Relaxed crystal structures

Na2GaF5 (Cmcm), relaxed in r2SCAN:
{"group": "Cmcm", "cell": {"a": 3.904, "b": 11.239, "c": 10.44}, "sites": [["Na", "8f", 0, 0.1392, 0.0667], ["Ga", "4c", 0, 0.836, 0.25], ["F", "4c", 0, 0.3161, 0.25], ["F", "8f", 0, 0.0488, 0.6242], ["F", "8f", 0, 0.2791, 0.617]]}

TlGaF4 (I4/mcm), relaxed in r2SCAN:
{"group": "I4/mcm", "cell": {"a": 5.261, "c": 12.746}, "sites": [["Tl", "4b", 0, 0.5, 0.25], ["Ga", "4c", 0, 0, 0], ["F", "8h", 0.1878, 0.6878, 0], ["F", "8f", 0, 0, 0.1446]]}

LiPbGaF6 (P-31c), relaxed in PBE0:
{"group": "P-31c", "cell": {"a": 5.208, "c": 10.549}, "sites": [["Pb", "2b", 0, 0, 0], ["Li", "2c", "1/3", "2/3", 0.25], ["Ga", "2d", "2/3", "1/3", 0.25], ["F", "12i", 0.3816, 0.0201, 0.1479]]}

Rb2NaGaF6 (Fm-3m), relaxed in r2SCAN:
{"group": "Fm-3m", "cell": {"a": 8.378}, "sites": [["Rb", "8c", 0.25, 0.25, 0.25], ["Na", "4b", 0.5, 0.5, 0.5], ["Ga", "4a", 0, 0, 0], ["F", "24e", 0.2273, 0, 0]]}

RbNaTlGaF6 (F-43m), relaxed in r2SCAN:
{"group": "F-43m", "cell": {"a": 8.391}, "sites": [["Rb", "4c", 0.25, 0.25, 0.25], ["Tl", "4d", 0.75, 0.75, 0.75], ["Na", "4b", 0.5, 0.5, 0.5], ["Ga", "4a", 0, 0, 0], ["F", "24f", 0.2269, 0, 0]]}

KLiTlGaF6 (F-43m), relaxed in r2SCAN:
{"group": "F-43m", "cell": {"a": 8.079}, "sites": [["K", "4c", 0.25, 0.25, 0.25], ["Tl", "4d", 0.75, 0.75, 0.75], ["Li", "4b", 0.5, 0.5, 0.5], ["Ga", "4a", 0, 0, 0], ["F", "24f", 0.2364, 0, 0]]}

PbGaF5 (P212121), relaxed in r2SCAN:
{"group": "P2_12_12_1", "cell": {"a": 13.577, "b": 5.505, "c": 4.951}, "sites": [["Pb", "4a", 0.0924, 0.0838, -0.0108], ["Ga", "4a", 0.166, 0.6151, 0.4372], ["F", "4a", 0.2532, 0.614, 0.743], ["F", "4a", 0.0815, 0.6337, 0.1393], ["F", "4a", 0.0804, 0.8407, 0.6076], ["F", "4a", 0.2412, 0.8697, 0.2978], ["F", "4a", 0.0897, 0.3643, 0.5791]]}

KNaTlGaF6 (P42/mmc), relaxed in r2SCAN:
{"group": "P4_2/mmc", "cell": {"a": 5.879, "c": 8.305}, "sites": [["Tl", "2e", 0, 0, 0.25], ["K", "2f", 0.5, 0.5, 0.25], ["Ga", "2c", 0, 0.5, 0], ["Na", "2d", 0, 0.5, 0.5], ["F", "4i", 0, 0.5, 0.2287], ["F", "8q", 0.2325, 0.2756, 0]]}

Cs2NaGaF6 (Fm-3m), relaxed in PBE0:
{"group": "Fm-3m", "cell": {"a": 8.75}, "sites": [["Cs", "8c", 0.25, 0.25, 0.25], ["Na", "4b", 0.5, 0.5, 0.5], ["Ga", "4a", 0, 0, 0], ["F", "24e", 0.2194, 0, 0]]}

K4Li3Tl2Ga3F18 (Immm), relaxed in r2SCAN:
{"group": "Immm", "cell": {"a": 5.672, "b": 5.671, "c": 24.104}, "sites": [["Ga", "2a", 0, 0, 0], ["Ga", "4i", 0, 0, 0.3314], ["Li", "4i", 0, 0, 0.1691], ["Li", "2c", 0.5, 0.5, 0], ["Tl", "4j", 0.5, 0, 0.0842], ["K", "4j", 0.5, 0, 0.2497], ["K", "4j", 0.5, 0, 0.4155], ["F", "4i", 0, 0, 0.0792], ["F", "4i", 0, 0, 0.2526], ["F", "4i", 0, 0, 0.4106], ["F", "8n", 0.2323, 0.2435, 0], ["F", "16o", 0.2402, 0.2349, 0.3308]]}

K4Li3Tl2Ga3F18 (P-3m1), relaxed in r2SCAN:
{"group": "P-3m1", "cell": {"a": 5.715, "c": 13.989}, "sites": [["Ga", "1a", 0, 0, 0], ["Li", "1b", 0, 0, 0.5], ["Li", "2d", "1/3", "2/3", 0.8557], ["Ga", "2d", "1/3", "2/3", 0.6588], ["Tl", "2c", 0, 0, 0.2525], ["K", "2d", "1/3", "2/3", 0.1038], ["K", "2d", "1/3", "2/3", 0.411], ["F", "6i", 0.8405, 0.1595, 0.0762], ["F", "6i", 0.5156, 0.4844, 0.2567], ["F", "6i", 0.8237, 0.1763, 0.4182]]}

K4Li3Tl2Ga3F18 (R-3m), relaxed in r2SCAN:
{"group": "R-3m", "cell": {"a": 5.706, "c": 42.065}, "sites": [["Ga", "3a", 0, 0, 0], ["Li", "3b", 0, 0, 0.5], ["Li", "6c", 0, 0, 0.0644], ["Ga", "6c", 0, 0, 0.2204], ["Tl", "6c", 0, 0, 0.3065], ["K", "6c", 0, 0, 0.413], ["K", "6c", 0, 0, 0.1403], ["F", "18h", 0.1505, 0.8495, 0.0279], ["F", "18h", 0.8259, 0.1741, 0.0871], ["F", "18h", 0.5084, 0.4916, 0.1385]]}
